Relaxed point defects in Ag2HfF6 (P-62m)

Each is one defect in a periodic cell, named by the atoms that it adds and removes. Nearby atoms may have rearranged, and its site needn't be the most stable one. Unless it was free, the lattice is the bulk crystal's, which may come from another functional.

Hf in place of one F atom (Ag18F53Hf10, charge +4, atomic moments summing to 0.8 μB), loosely relaxed in r2SCAN:
81
Lattice="0 0 -10.2325 0 -10.6404 0 -9.2148 -5.3202 0" pbc="T T T"
Ag -5.547 -13.594 -10.21
F -6.918 -11.82 -10.224
F -7.843 -14.761 -8.946
F -7.838 -6.531 -8.948
F -5.249 -5.338 -8.777
F -2.273 -10.643 -8.596
F -8.277 -10.631 -8.524
Hf -6.234 -10.634 -8.472
Hf -0.272 -10.648 -8.457
F -1.877 -7.071 -8.479
Hf -2.896 -5.321 -8.508
F -1.876 -3.576 -8.479
F -5.088 -12.318 -8.4
F -5.11 -8.939 -8.393
F -0.748 -9.347 -6.999
F -3.85 -6.494 -6.988
F -3.854 -4.148 -6.998
F -0.749 -1.297 -6.99
F -6.928 -11.855 -6.843
F -6.934 -9.426 -6.828
F -7.945 -5.325 -6.788
Ag -6.195 -14.165 -6.748
Ag -3.201 -12.435 -6.714
F -4.824 -10.637 -6.691
Ag -3.2 -8.848 -6.715
Ag -6.194 -7.118 -6.734
Ag -0.043 -7.035 -6.741
F -1.736 -5.323 -6.699
Ag -0.05 -3.613 -6.726
F -8.328 -14.146 -5.124
F -5.279 -12.501 -5.119
F -8.278 -10.655 -5.12
Hf -6.223 -10.645 -5.117
F -1.946 -10.637 -5.122
F -5.276 -8.789 -5.11
F -2.304 -7.154 -5.118
F -8.326 -7.144 -5.122
Hf -9.184 -5.325 -5.126
F -5.204 -5.319 -5.122
Hf -3.185 -5.323 -5.122
F -2.309 -3.491 -5.12
Ag -6.196 -14.168 -3.497
Ag -3.203 -12.438 -3.517
F -4.827 -10.649 -3.534
Ag -3.202 -8.849 -3.521
Ag -6.197 -7.121 -3.5
Ag -0.046 -7.035 -3.504
F -7.946 -5.324 -3.459
F -1.737 -5.322 -3.54
Ag -0.049 -3.614 -3.51
F -6.931 -11.858 -3.397
F -6.939 -9.434 -3.403
F -3.851 -6.493 -3.252
F -0.748 -1.297 -3.254
F -0.746 -9.346 -3.249
F -3.853 -4.149 -3.247
F -5.112 -12.342 -1.826
Hf -6.235 -10.643 -1.759
Hf -0.269 -10.645 -1.789
F -5.113 -8.944 -1.847
F -1.88 -7.071 -1.763
F -1.882 -3.573 -1.762
F -8.276 -10.647 -1.705
F -2.271 -10.641 -1.658
Hf -2.898 -5.322 -1.731
F -5.245 -5.328 -1.465
F -7.837 -14.76 -1.3
F -7.837 -6.531 -1.301
Ag -9.19 -12.423 0
Ag -3.044 -12.382 -0.017
F -4.842 -10.628 -0.006
F -0.678 -9.459 -0.008
F -6.923 -9.449 -0.003
Ag -9.194 -8.86 -0.005
Ag -3.034 -8.9 -0.013
Ag -5.535 -7.694 -0.006
F -3.572 -6.507 -0.004
Hf -6.614 -5.325 -0.007
F -1.541 -5.323 -0.005
F -3.577 -4.14 -0.002
F -0.681 -1.189 -0.008

Hf in place of one Ag atom (Ag17F54Hf10, charge +3), loosely relaxed in r2SCAN:
81
Lattice="0 0 -10.2325 0 -10.6404 0 -9.2148 -5.3202 0" pbc="T T T"
F -8.495 -13.76 -8.755
F -8.409 -11.122 -8.754
F -1.52 -7.044 -8.755
F -5.17 -8.996 -8.663
F -8.277 -6.989 -8.665
F -4.983 -5.3 -8.668
Hf -6.221 -10.754 -8.529
Hf -0.053 -10.517 -8.524
Hf -2.937 -5.334 -8.528
F -5.148 -12.479 -8.413
F -2.085 -10.579 -8.412
F -1.973 -3.545 -8.414
F -7.074 -9.479 -7.17
F -3.612 -6.707 -7.169
F -7.737 -5.098 -7.171
Ag -6.142 -7.095 -7.041
F -6.932 -11.858 -6.772
F -4.892 -10.588 -6.784
F -0.655 -9.347 -6.769
Ag -3.141 -8.971 -6.751
F -1.618 -5.398 -6.771
F -3.741 -4.266 -6.786
Ag -6.015 -3.558 -6.752
Ag -3.069 -1.775 -6.752
F -0.576 -1.109 -6.784
Ag -0.052 -3.433 -6.746
Ag -9.212 -12.416 -6.547
Hf -9.183 -15.879 -5.119
F -7.983 -14.266 -5.118
F -5.109 -12.413 -5.118
Hf -6.229 -10.658 -5.117
F -2.049 -10.65 -5.118
F -8.226 -10.434 -5.118
F -5.569 -8.797 -5.118
F -2.212 -7.233 -5.12
F -7.901 -6.741 -5.118
F -4.958 -5.743 -5.119
Hf -3.013 -5.389 -5.118
F -2.054 -3.541 -5.12
Ag -9.212 -12.416 -3.688
F -6.932 -11.86 -3.464
F -4.891 -10.589 -3.451
F -0.655 -9.347 -3.467
Ag -3.141 -8.972 -3.488
F -1.617 -5.398 -3.469
F -3.741 -4.266 -3.452
Ag -6.014 -3.558 -3.485
Ag -0.052 -3.433 -3.493
Ag -3.067 -1.777 -3.488
F -0.576 -1.109 -3.453
Ag -6.142 -7.096 -3.198
F -7.074 -9.479 -3.068
F -3.611 -6.71 -3.07
F -7.737 -5.099 -3.065
F -5.148 -12.479 -1.823
F -2.085 -10.58 -1.825
F -1.97 -3.547 -1.825
Hf -6.223 -10.753 -1.707
Hf -0.054 -10.519 -1.711
Hf -2.937 -5.333 -1.713
F -5.169 -8.995 -1.572
F -8.277 -6.99 -1.571
F -4.985 -5.303 -1.572
F -8.495 -13.76 -1.481
F -8.409 -11.123 -1.48
F -1.519 -7.042 -1.482
Hf -9.209 -12.416 -0.001
F -6.979 -12.21 -0.001
F -4.912 -10.882 -0.002
F -7.011 -9.691 -0.001
F -0.936 -9.128 -0.003
Ag -3.283 -9.035 -0.001
Ag -6.142 -7.094 -0.003
F -3.456 -6.548 -0.004
F -1.292 -5.268 -0.002
F -7.958 -5.045 -0.002
F -3.473 -4.138 -0.005
Ag -5.89 -3.649 -0.004
Ag -0.04 -3.279 -0.003
Ag -3.07 -1.776 -0.003
F -0.822 -0.939 -0.001

One Ag vacancy (Ag47F144Hf24, charge -1), loosely relaxed in r2SCAN:
215
Lattice="-9.2148 5.3202 10.2325 9.2148 -5.3202 10.2325 6.1432 10.6404 10.2325" pbc="T T T"
Hf 0.027 0.002 1.69
F -0.678 1.202 3.398
F 1.404 -0.031 3.454
Hf 0.003 -0.002 5.109
F 1.023 1.778 5.12
F -2.04 3.55 5.12
F 5.415 -1.202 6.776
F 1.387 0 6.827
F -0.701 1.208 6.818
Ag -3.073 1.783 6.805
Ag 3.071 1.77 6.815
Ag -0.005 3.551 6.787
F -3.772 4.121 6.817
F 2.377 4.11 6.828
F 7.079 -1.823 8.489
Hf -0.014 0.008 8.526
F 4.076 -0.012 8.509
Hf 6.134 -0.026 8.54
F 1.014 1.785 8.528
F 4.094 3.532 8.533
F -2.052 3.552 8.526
Hf -3.075 5.333 8.527
F 1.018 5.323 8.527
Hf 3.07 5.314 8.527
F 4.102 7.092 8.53
F 8.59 -4.144 10.232
Ag 6.233 -3.531 10.233
F 5.393 -1.227 10.231
F 7.477 -0.053 10.232
F 1.379 0.003 10.232
F -0.71 1.21 10.233
F 5.411 1.196 10.232
Ag -3.083 1.783 10.232
Ag 3.062 1.764 10.229
Ag 6.151 3.52 10.231
Ag -0.01 3.552 10.229
F -3.769 4.123 10.232
F 2.371 4.111 10.232
F -7.78 5.279 10.231
F -1.684 5.332 10.231
F 4.466 5.31 10.232
F -3.78 6.535 10.232
F 2.379 6.525 10.232
Ag 0.002 7.098 10.231
Ag 6.153 7.081 10.233
Ag 3.089 8.876 10.234
F 5.472 9.399 10.233
Hf -0.013 0.009 11.939
Hf 6.134 -0.026 11.924
F 1.015 1.785 11.937
F 7.16 1.762 11.926
F 4.094 3.532 11.932
F -2.052 3.552 11.939
F -5.123 5.32 11.942
Hf -3.075 5.333 11.938
F 1.018 5.323 11.939
Hf 3.07 5.313 11.937
F 7.165 5.299 11.934
F -2.046 7.115 11.934
F 4.102 7.092 11.935
F 1.04 8.868 11.938
F 4.109 10.634 11.928
F 7.077 -1.823 11.975
F 4.076 -0.014 11.953
F -8.103 7.037 11.973
F 7.189 8.852 11.955
Ag 9.216 -1.775 13.486
Ag 6.153 -3.541 13.634
F 1.387 0 13.638
F 7.523 -0.014 13.632
F -0.701 1.208 13.645
F 5.442 1.206 13.644
Ag 3.07 1.77 13.642
Ag 9.213 1.758 13.639
Ag 6.144 3.532 13.63
F -3.771 4.121 13.648
F 2.377 4.11 13.636
F 8.521 4.104 13.647
F -1.681 5.33 13.639
F 4.468 5.308 13.631
F -3.765 6.538 13.638
F 2.379 6.526 13.641
F 8.516 6.516 13.639
Ag -6.149 7.099 13.632
Ag 0.002 7.091 13.647
Ag 6.145 7.091 13.633
Ag -3.078 8.876 13.632
Ag 3.084 8.87 13.632
Ag 9.218 8.859 13.647
F -0.694 9.433 13.639
F 5.451 9.428 13.646
F 1.397 10.645 13.646
F 5.414 -1.203 13.688
Ag -3.074 1.782 13.656
Ag -0.005 3.551 13.672
Hf 6.139 0.004 15.344
F 1.021 1.778 15.346
F 7.173 1.78 15.341
F -2.038 3.55 15.345
F -5.134 5.349 15.33
F 1.02 5.309 15.342
Hf 3.072 5.32 15.35
F 7.162 5.314 15.348
F 4.126 7.091 15.321
F 10.233 7.1 15.348
F -5.119 8.862 15.347
F 1.027 8.861 15.342
Hf -6.142 10.641 15.348
Hf -0.001 10.638 15.347
F 4.091 10.649 15.338
Hf 0.003 -0.002 15.356
F 4.079 0.029 15.367
F 10.235 -0.01 15.356
F 4.095 3.54 15.351
F 10.241 3.54 15.358
Hf -3.074 5.323 15.353
Hf 9.214 5.317 15.352
F -2.04 7.1 15.355
F 7.157 8.843 15.374
F -2.053 10.634 15.352
F 1.018 12.42 15.35
F 1.404 -0.031 17.011
Ag 9.216 1.77 17.047
F 4.466 5.322 17.048
F 2.394 6.547 17.003
Ag 3.073 8.868 17.026
Ag 9.205 8.868 17.048
F 1.393 10.64 17.044
Ag 0.003 14.18 17.049
F 7.533 0.01 17.056
F -0.679 1.201 17.067
F 5.449 1.218 17.057
F 11.595 1.206 17.055
Ag -3.061 1.78 17.062
Ag 3.064 1.779 17.06
Ag 12.298 3.55 17.067
Ag 6.137 3.555 17.063
F 2.372 4.127 17.064
F 8.521 4.113 17.06
F -1.691 5.307 17.065
F 10.612 5.324 17.053
F -3.771 6.527 17.052
F 8.517 6.525 17.052
Ag 0 7.077 17.055
Ag 6.136 7.092 17.062
Ag -3.071 8.853 17.064
F -0.693 9.424 17.051
F 5.438 9.44 17.056
F -4.747 10.628 17.066
F -0.699 11.836 17.06
Ag -3.07 12.411 17.065
Ag 0.001 3.545 17.215
F 1.11 1.717 18.723
F 1.029 5.419 18.72
F 4.092 7.113 18.739
F 1.039 8.861 18.749
F -2.028 14.172 18.742
Hf 0.026 0.001 18.774
F 4.091 0.001 18.756
F 7.168 1.795 18.763
F 10.255 3.547 18.762
F 4.095 3.561 18.772
Hf 3.055 5.337 18.773
F 7.169 5.325 18.763
Hf 9.224 5.324 18.764
F 13.323 5.313 18.771
F -2.054 7.082 18.772
F 10.236 7.104 18.754
F 7.155 8.865 18.763
F -2.049 10.619 18.766
Hf 0.006 10.623 18.762
F 4.079 10.649 18.753
F 1.03 12.406 18.758
Ag 3.013 1.838 20.463
Ag 6.129 3.561 20.466
F 8.526 4.117 20.466
F 2.365 4.187 20.466
F 10.618 5.333 20.466
F 4.478 5.357 20.467
F 8.521 6.529 20.466
F 2.386 6.575 20.465
Ag -0.028 7 20.464
Ag 6.142 7.104 20.466
Ag 3.071 8.873 20.463
Ag 9.196 8.867 20.463
F -0.682 9.409 20.465
F 5.435 9.441 20.464
F 1.396 10.634 20.465
F -0.694 11.829 20.465
Ag 0.012 14.171 20.464
F 4.095 3.561 22.161
Hf 3.054 5.338 22.158
F 7.169 5.326 22.17
Hf 9.224 5.324 22.168
F 1.028 5.421 22.211
F 4.089 7.114 22.192
F 10.236 7.104 22.177
F 1.039 8.861 22.183
F 7.155 8.864 22.167
Hf 0.006 10.623 22.169
F 4.079 10.647 22.176
F 1.03 12.406 22.173
F 2.372 4.128 23.866
F 4.466 5.324 23.882
F 2.394 6.549 23.929
F 8.517 6.525 23.879
Ag 6.136 7.093 23.871
Ag 3.073 8.869 23.903
Ag 9.204 8.868 23.879
F 5.438 9.44 23.874
F 1.393 10.639 23.887
F 4.128 7.091 25.61
F 7.158 8.844 25.557
F 4.091 10.651 25.591
F 5.45 9.428 27.283
